Relaxed structures: Ge0.9375Sn0.0625/Si0.5Ge0.5 on Si0.5Ge0.5(001)

Each layer is strained to the substrate's lattice, and an alloy is one quasirandom cell.

A superlattice of the two layers (Ge68Si26Sn2), relaxed in r2SCAN:
96
Lattice="7.8362 0 0 0 7.8362 0 0 0 34.0817" pbc="T T T"
Ge 3.93 3.923 0.7
Ge 3.919 7.831 0.71
Ge 7.824 3.919 0.753
Ge -0.001 7.834 0.763
Ge 1.974 3.916 2.138
Ge 1.974 0 2.185
Ge 5.862 3.93 2.189
Ge 5.862 7.824 2.187
Ge 1.979 1.985 3.591
Ge 5.858 1.959 3.617
Ge 1.965 5.849 3.601
Ge 5.868 5.876 3.651
Ge 0.015 1.98 5.009
Ge 3.903 1.979 5.074
Ge 0.019 5.854 5.064
Ge 3.895 5.854 5.08
Ge 0.078 0.027 6.425
Ge 3.83 0 6.474
Ge 0 3.886 6.517
Ge 3.918 3.914 6.565
Ge 1.933 0.027 7.971
Sn 5.893 0.019 7.993
Ge 1.938 3.897 7.989
Ge 5.898 3.886 8.001
Ge 1.877 5.884 9.381
Ge 1.956 1.959 9.478
Ge 5.974 5.782 9.478
Ge 5.872 2.039 9.576
Ge 0.021 1.976 10.968
Ge 3.891 1.981 10.985
Ge 0.032 5.861 10.955
Sn 3.9 5.866 10.963
Ge 0.004 0 12.401
Ge 0.033 3.919 12.428
Ge 3.919 0.087 12.494
Ge 3.89 3.84 12.524
Ge 1.937 0.016 13.897
Ge 5.903 0.023 13.892
Ge 1.935 3.903 13.934
Ge 5.903 3.899 13.878
Ge 1.955 5.883 15.339
Ge 5.882 5.872 15.306
Ge 1.929 1.953 15.366
Ge 5.91 1.967 15.356
Ge 0.002 1.979 16.83
Ge 3.918 1.981 16.765
Ge 3.93 5.857 16.762
Ge 7.825 5.857 16.779
Ge 3.924 0 18.193
Si 3.92 3.92 18.17
Si 7.835 3.93 18.205
Ge 7.831 7.824 18.231
Si 1.971 3.946 19.521
Si 5.866 3.901 19.524
Si 5.865 0.019 19.595
Si 1.972 7.81 19.586
Ge 1.985 1.977 20.915
Si 5.85 1.978 20.909
Si 1.99 5.86 20.913
Ge 5.847 5.859 20.928
Si 3.947 1.991 22.299
Ge 7.803 1.993 22.309
Ge 0.035 5.845 22.311
Si 3.887 5.846 22.308
Ge 0 0.001 23.72
Ge 3.918 0.002 23.66
Si 0.001 3.918 23.718
Si 3.917 3.917 23.662
Ge 1.977 0.033 25.136
Ge 1.974 3.886 25.074
Ge 5.862 3.949 25.074
Ge 5.859 7.805 25.135
Si 1.99 1.979 26.519
Ge 5.848 1.978 26.519
Ge 1.989 5.858 26.518
Si 5.846 5.857 26.519
Ge 0.032 1.993 27.905
Si 3.889 1.993 27.9
Si 3.945 5.844 27.901
Ge 7.805 5.843 27.905
Ge 0.002 0 29.319
Ge 3.916 0 29.256
Si 0 3.918 29.328
Si 3.917 3.918 29.272
Si 1.975 3.947 30.638
Si 5.861 3.887 30.636
Si 5.858 0.031 30.664
Si 1.978 7.807 30.672
Ge 1.992 1.965 32.014
Si 5.843 1.961 32.016
Si 1.991 5.871 32.019
Ge 5.845 5.875 32.002
Si 3.945 1.959 33.408
Ge 7.806 1.958 33.4
Ge 0.021 5.877 33.396
Si 3.9 5.876 33.4
